Relaxed structures: MgFe6P4

In MgFe6P4, one P atom in 12 (6-fold site) was replaced by O or As. All runs used one cell of 33 atoms, in which the atoms and the lattice relaxed.

O substituting for P (6-fold site) in MgFe6P4 (P-6m2), 1 in 12, spin-polarized, relaxed in r2SCAN (doubtful):
33
Lattice="6.7682 -0.0688 3.3538 -3.4436 5.827 3.3538 -3.3266 -5.7618 3.358" pbc="T T T"
Fe 1.272 -2.992 3.244
Fe -1.243 -3.14 3.332
Fe -2.107 2.708 3.341
P -0.013 3.803 3.33
P -3.302 -1.892 3.381
Mg -0.007 0.003 3.355
Fe -3.4 0.469 3.369
Fe 2.096 2.644 3.378
Fe 3.226 0.392 3.466
P -1.504 -4.677 5.027
Fe -3.335 -3.449 5.011
P -0.029 -2.123 5.042
Fe 4.716 -1.189 5.033
Fe -4.78 -1.083 5.034
P 4.953 0.981 4.991
P -4.909 1.196 4.976
Fe -0.057 2.335 5.032
P -3.535 3.775 4.967
Fe -1.391 4.66 5.005
Fe 1.269 4.717 5.002
Fe 3.316 -3.529 5.062
Fe -2.009 -1.151 5.057
Fe 2.035 -1.196 5.059
P -1.818 1.044 5.073
P 1.73 1.103 5.097
P 3.276 3.582 5.088
Fe -3.497 0.447 6.613
Mg 3.419 -5.782 6.672
Fe 2.009 2.677 6.709
P 0.015 3.828 6.709
Fe 1.305 -3.028 6.809
Mg -0.054 -0.007 6.75
O -1.12 0.643 8.388

O substituting for P (6-fold site) in MgFe6P4 (P-6m2), 1 in 12, spin-polarized, relaxed in PBEsol:
33
Lattice="6.4919 -0.0062 3.3221 -3.2513 5.6191 3.3221 -3.245 -5.6205 3.3309" pbc="T T T"
Fe -1.282 -3.019 3.294
Fe 1.196 -2.944 3.27
P 3.205 -1.854 3.325
Mg -0.021 0.009 3.325
Fe -1.988 2.583 3.342
P -0.023 3.738 3.325
Fe 3.145 0.431 3.38
Fe 1.97 2.615 3.356
P -1.399 -4.54 4.998
Fe -3.245 -3.361 4.973
Fe 3.166 -3.44 4.966
P -0.016 -2.144 4.983
Fe -4.568 -1.113 4.99
Fe -1.959 -1.135 5.007
Fe 1.922 -1.142 5.002
Fe 4.507 -1.137 4.952
P -1.822 1.042 5.015
P 1.773 1.043 5.02
P 4.676 1.046 4.957
P -4.645 1.054 4.955
Fe -0.016 2.28 5.02
P 3.253 3.485 5.017
P -3.271 3.557 4.952
Fe -1.304 4.52 4.97
Fe 1.308 4.592 5.006
Mg 3.238 -5.575 6.645
P 3.24 -1.861 6.647
Fe -3.31 0.427 6.632
Fe 3.258 0.419 6.63
Fe 1.967 2.603 6.647
Fe 1.22 -2.979 6.671
Mg -0.052 -0.024 6.658
O -1.21 0.69 8.313

As substituting for P (6-fold site) in MgFe6P4 (P-6m2), 1 in 12, relaxed in r2SCAN:
33
Lattice="6.5438 0.0108 3.3407 -3.2625 5.6725 3.3407 -3.281 -5.6829 3.3402" pbc="T T T"
Fe -1.257 -3.05 3.346
Fe 1.232 -3.013 3.305
P -3.27 -1.886 3.346
P 3.26 -1.882 3.341
Mg 0.003 -0.001 3.341
Fe -3.261 0.439 3.341
Fe -2.01 2.605 3.34
Fe 2.013 2.614 3.335
P -0.001 3.775 3.335
Fe 3.225 0.44 3.376
Mg -3.216 5.656 3.361
P -1.472 -4.637 5.01
As 1.469 -4.636 5.011
Fe -3.277 -3.396 5.003
Fe 3.314 -3.344 5.014
P -0.001 -2.09 5.011
Fe -4.574 -1.148 5.011
Fe -1.979 -1.147 5.018
Fe 1.973 -1.137 5.023
Fe 4.572 -1.125 5.006
P -4.728 1.042 5.001
P -1.806 1.038 5.016
P 1.805 1.051 5.021
P 4.742 1.056 5.006
Fe -0.002 2.276 5.016
P -3.27 3.585 5.001
P 3.278 3.584 5.021
Fe -1.291 4.532 4.998
Fe 1.291 4.474 5.008
Fe -3.314 0.437 6.645
Fe 1.227 -3.02 6.717
Mg 0.037 -0.032 6.661
Fe 2.029 2.617 6.681

As substituting for P (6-fold site) in MgFe6P4 (P-6m2), 1 in 12, relaxed in PBEsol:
33
Lattice="6.5235 0.0094 3.33 -3.2536 5.6542 3.33 -3.2696 -5.663 3.3295" pbc="T T T"
Fe -1.258 -3.034 3.333
Fe 1.238 -2.999 3.293
P -3.26 -1.88 3.336
P 3.249 -1.876 3.33
Mg 0.004 -0.002 3.33
Fe -3.251 0.43 3.329
Fe -1.997 2.601 3.33
Fe 1.999 2.607 3.326
P -0.002 3.763 3.323
Mg -3.211 5.64 3.348
Fe 3.216 0.428 3.367
P -1.442 -4.607 4.993
As 1.445 -4.609 4.995
Fe -3.265 -3.396 4.987
Fe 3.305 -3.344 4.998
P 0 -2.11 4.996
Fe -4.571 -1.136 4.995
Fe -1.961 -1.137 5.002
Fe 1.956 -1.127 5.009
Fe 4.568 -1.117 4.99
P -1.823 1.048 5
P -4.692 1.053 4.985
P 1.821 1.06 5.006
P 4.705 1.065 4.99
Fe -0.002 2.257 5
P -3.261 3.547 4.984
P 3.265 3.547 5.005
Fe -1.3 4.524 4.98
Fe 1.295 4.465 4.992
Mg 0.034 -0.029 6.642
Fe -3.302 0.426 6.622
Fe 1.234 -3.007 6.697
Fe 2.015 2.613 6.66
